Relaxed crystal structures

ScAl3N4 (Pmn21), relaxed in r2SCAN:
{"group": "Pmn2_1", "cell": {"a": 6.442, "b": 5.573, "c": 5.028}, "sites": [["Al", "2a", 0, 0.1792, 0.99], ["Al", "4b", 0.2503, 0.3379, 0.4903], ["Sc", "2a", 0, 0.8366, 0.5054], ["N", "2a", 0, 0.197, 0.6139], ["N", "2a", 0, 0.8416, 0.0744], ["N", "4b", 0.2667, 0.6554, 0.6152]]}
